Relaxed surfaces of Ni3CdZn4 (I-42m)

Miller indices refer to the conventional cell with roughly a = 6.7 Å, c = 5.2 Å. A slab's termination, or an adsorbate's site, needn't be the most stable one. Unless it was free, the lattice is the bulk crystal's, which may come from another functional.

A (301) slab (12 Cd, 36 Ni and 48 Zn atoms), relaxed in r2SCAN+rVV10 with the first 34 atoms held:
96
Lattice="9.007 0 0 4.186 12.2657 0 0 0 26.4985" pbc="T T F"
Ni 6.491 6.091 11.229
Ni 13.087 12.224 11.229
Zn 5.207 0.365 11.526
Zn 2.797 6.498 11.526
Ni 8.795 3.457 11.734
Ni 6.385 9.59 11.734
Zn 4.522 3.636 11.943
Zn 11.118 9.768 11.943
Ni 2.093 0.823 12.239
Ni 8.689 6.955 12.239
Zn 7.406 1.053 12.687
Cd 1.987 4.321 12.744
Zn 4.995 7.185 12.687
Cd 8.584 10.454 12.744
Zn 6.841 4.371 12.802
Zn 4.43 10.503 12.802
Ni 4.292 1.687 13.249
Ni 10.888 7.82 13.249
Zn 9.605 2.093 13.546
Zn 7.194 8.226 13.546
Ni 4.186 5.185 13.754
Ni 10.782 11.318 13.754
Zn 8.919 5.364 13.963
Zn 6.509 11.497 13.963
Ni 6.491 2.551 14.259
Ni 4.08 8.684 14.259
Zn 2.797 2.781 14.706
Zn 9.393 8.914 14.706
Cd 6.385 6.05 14.764
Zn 2.231 6.099 14.822
Zn 8.828 12.232 14.822
Cd 12.981 12.183 14.764
Ni 8.689 3.415 15.269
Ni 6.279 9.548 15.269
Cd 5.051 11.093 7.139
Zn 9.059 1.435 7.703
Zn 4.432 6.58 7.773
Cd 9.005 6.059 7.907
Ni 3.882 8.947 8.023
Zn 8.296 8.639 8.143
Zn 2.399 2.271 8.274
Zn 2.485 4.919 8.328
Zn 7.377 11.747 8.259
Ni 11.87 11.781 8.271
Ni 6.618 6.766 8.75
Zn 10.692 9.645 8.737
Zn 5.431 0.32 8.851
Ni 9.442 3.595 8.94
Ni 11.447 7.186 8.997
Ni 6.299 9.63 8.96
Zn 4.917 3.02 9.359
Zn 7.113 4.493 9.552
Ni 4.596 5.31 9.847
Zn 4.138 10.404 9.849
Cd 7.457 1.833 9.865
Ni 8.615 10.412 9.943
Ni 3.513 1.261 10.117
Cd 4.754 7.907 10.223
Ni 2.695 3.707 10.326
Ni 11.022 11.465 10.407
Zn 1.107 1.879 10.468
Zn 9.568 5.436 10.546
Zn 7.583 8.103 10.482
Zn 6.368 11.549 10.516
Zn 10.015 8.089 10.642
Zn 5.039 3.899 15.558
Zn 11.678 10.017 15.639
Zn 6.649 0.687 15.844
Ni 9.169 6.716 15.844
Zn 4.2 6.849 15.765
Ni 2.685 0.456 15.974
Ni 1.584 4.271 16.216
Ni 8.218 10.4 16.34
Zn 0.873 1.877 16.351
Zn 7.454 8.083 16.675
Ni 6.917 2.834 16.78
Ni 4.674 8.885 16.802
Zn 8.001 5.051 17.032
Zn 5.718 11.069 17.239
Cd 4.069 2.372 17.429
Ni 3.717 5.033 17.358
Ni 5.849 6.506 17.444
Cd 10.295 8.535 17.428
Ni 10.299 11.149 17.43
Ni 8.48 0.207 17.499
Zn 10.543 6.01 17.762
Zn 8.142 12.164 18
Zn 12.387 10.234 18.249
Ni 1.831 1.093 18.272
Zn 5.85 4.306 18.271
Zn 3.691 7.269 18.326
Zn 6.356 1.042 18.379
Zn 2.039 3.574 18.53
Cd 8.619 2.548 18.766
Zn 8.436 9.863 18.762
Cd 6.088 8.691 19.011

A (301) slab (12 Cd, 36 Ni and 48 Zn atoms), relaxed in r2SCAN+rVV10 with the first 38 atoms held:
96
Lattice="6.5896 0 0 0 16.7654 0 0 0 26.6139" pbc="T T F"
Zn 5.024 6.21 11.229
Zn 1.729 14.593 11.229
Cd 0 2.363 11.287
Zn 1.729 6.898 11.345
Cd 3.295 10.745 11.287
Zn 5.024 15.28 11.345
Ni 3.295 3.544 11.792
Ni 0 11.927 11.792
Zn 1.565 0.254 12.088
Zn 4.86 8.637 12.088
Ni 0 4.725 12.297
Ni 3.295 13.108 12.297
Zn 4.86 0.813 12.506
Zn 1.565 9.196 12.506
Ni 3.295 5.906 12.802
Ni 0 14.289 12.802
Zn 1.729 2.553 13.249
Zn 5.024 10.935 13.249
Cd 0 7.088 13.307
Cd 3.295 15.47 13.307
Zn 5.024 3.24 13.365
Zn 1.729 11.623 13.365
Ni 3.295 8.269 13.812
Ni 0 16.652 13.812
Zn 1.565 4.98 14.108
Zn 4.86 13.362 14.108
Ni 3.295 1.068 14.317
Ni 0 9.45 14.317
Zn 4.86 5.538 14.525
Zn 1.565 13.921 14.525
Ni 0 2.249 14.822
Ni 3.295 10.632 14.822
Cd 3.295 3.43 15.327
Zn 1.729 7.278 15.269
Cd 0 11.813 15.327
Zn 5.024 15.66 15.269
Zn 5.024 7.965 15.384
Zn 1.729 16.348 15.384
Cd 0.11 8.984 7.425
Cd 1.368 12.703 7.502
Cd 2.016 4.683 7.621
Zn 4.81 3.997 7.827
Zn 5.101 13.005 7.831
Zn 4.326 6.57 8.651
Zn 1.209 15.235 8.749
Ni 0.271 3.031 8.83
Zn 1.751 7.093 8.769
Ni 6.296 11.196 8.85
Ni 3.438 11.5 8.767
Zn 5.104 15.39 8.777
Zn 1.714 1.077 8.993
Ni 6.456 5.457 9.027
Zn 4.649 9.507 9.057
Zn 4.866 1.339 9.184
Ni 3.031 3.009 9.23
Ni 3.192 13.869 9.151
Zn 1.746 9.651 9.428
Ni 6.228 7.761 9.797
Ni 3.141 16.139 10.003
Zn 1.527 12.333 10.132
Ni 6.583 16.696 10.219
Zn 4.967 4.012 10.268
Ni 3.427 8.046 10.34
Zn 4.963 12.766 10.404
Zn 1.603 4.512 10.471
Ni 6.405 9.903 10.895
Ni 3.196 1.463 10.978
Ni 6.49 4.329 15.636
Ni 3.11 12.655 15.719
Zn 4.898 1.281 16.143
Zn 1.669 9.792 16.21
Zn 1.672 1.78 16.345
Ni 0.132 14.512 16.274
Ni 3.288 5.862 16.395
Zn 4.822 10.225 16.482
Ni 6.436 6.419 16.611
Ni 2.933 14.797 16.817
Zn 5.041 12.907 17.186
Ni 6.326 2.783 17.384
Zn 1.571 4.454 17.43
Ni 6.487 8.689 17.463
Ni 3.161 0.336 17.586
Zn 5.009 4.716 17.621
Zn 1.354 13.051 17.557
Ni 3.565 2.762 17.783
Zn 1.81 7.168 17.837
Ni 0.143 11.058 17.847
Ni 3.002 11.362 17.764
Zn 5.045 15.465 17.845
Zn 4.504 7.323 17.865
Zn 1.031 15.988 17.963
Zn 1.515 1.796 18.786
Zn 1.806 9.553 18.783
Cd 5.31 1.11 18.993
Cd 4.663 9.855 19.112
Cd 3.405 13.575 19.189

A (110) slab (6 Cd, 18 Ni and 24 Zn atoms), relaxed in r2SCAN+rVV10 with the first 24 atoms held:
48
Lattice="5.1387 0 0 0 9.3191 0 0 0 28.3586" pbc="T T F"
Zn 4.193 0 11.733
Zn 1.624 4.66 11.733
Ni 1.285 2.33 11.85
Ni 3.854 2.33 11.85
Ni 1.285 6.989 11.85
Ni 3.854 6.989 11.85
Zn 1.624 0 11.966
Zn 4.193 4.66 11.966
Cd 0 0 14.179
Ni 2.569 0 14.179
Zn 3.515 2.214 14.179
Zn 0.946 2.446 14.179
Ni 0 4.66 14.179
Cd 2.569 4.66 14.179
Zn 0.946 6.873 14.179
Zn 3.515 7.105 14.179
Zn 1.624 0 16.393
Zn 4.193 4.66 16.393
Ni 1.285 2.33 16.509
Ni 3.854 2.33 16.509
Ni 1.285 6.989 16.509
Ni 3.854 6.989 16.509
Zn 4.193 0 16.625
Zn 1.624 4.66 16.625
Zn 2.743 5.006 7.722
Zn 0.173 8.973 7.722
Ni 1.436 6.998 7.902
Ni 4.006 6.981 7.902
Cd 0.245 4.758 8.693
Cd 2.815 9.221 8.693
Zn 4.354 2.291 9.451
Zn 1.785 2.368 9.451
Ni 0.514 0.459 9.916
Ni 3.084 4.2 9.916
Zn 2.617 6.626 9.9
Zn 0.048 7.353 9.9
Ni 3.084 5.119 18.443
Ni 0.514 8.86 18.443
Zn 0.048 1.966 18.458
Zn 2.617 2.693 18.458
Zn 1.785 6.951 18.908
Zn 4.354 7.028 18.908
Cd 2.815 0.098 19.665
Cd 0.245 4.561 19.665
Ni 1.436 2.321 20.456
Ni 4.006 2.338 20.456
Zn 0.173 0.346 20.636
Zn 2.743 4.313 20.636

A (310) slab (5 Cd, 15 Ni and 20 Zn atoms), relaxed in r2SCAN+rVV10 with the first 16 atoms held:
40
Lattice="5.1387 0 0 2.5694 10.419 0 0 0 25.9967" pbc="T T F"
Zn 4.193 9.325 11.358
Ni 2.569 4.168 11.461
Cd 5.139 4.168 11.461
Zn 6.762 9.429 11.565
Zn 3.515 2.188 12.451
Ni 3.854 7.293 12.503
Ni 6.423 7.293 12.503
Zn 0.946 1.98 12.555
Zn 1.624 5.158 13.441
Ni 0 0 13.545
Cd 2.569 0 13.545
Zn 4.193 5.261 13.649
Zn 3.515 8.439 14.535
Ni 1.285 3.126 14.587
Ni 3.854 3.126 14.587
Zn 6.085 8.231 14.639
Zn 4.759 6.853 8.135
Zn 2.207 6.944 8.216
Cd 3.377 9.438 8.777
Ni 3.583 5.022 9.28
Ni 6.188 5.086 9.269
Zn 4.162 2.633 9.442
Ni 5.927 8.73 9.42
Zn 1.637 2.723 9.656
Ni 2.83 0.764 10.45
Ni 0.214 0.866 10.569
Zn 5.04 6.777 10.582
Zn 2.471 6.519 10.707
Zn 1.131 0.912 15.479
Zn 3.824 0.938 15.516
Zn 5.469 4.971 15.839
Zn 2.902 4.747 16.132
Ni 4.228 6.993 16.211
Ni 2.432 9.428 16.431
Ni 4.986 9.377 16.452
Ni 2.419 2.399 16.813
Cd 6.797 7.063 17.005
Cd 4.975 2.852 17.357
Zn 1.141 0.441 17.964
Zn 3.68 0.428 17.972
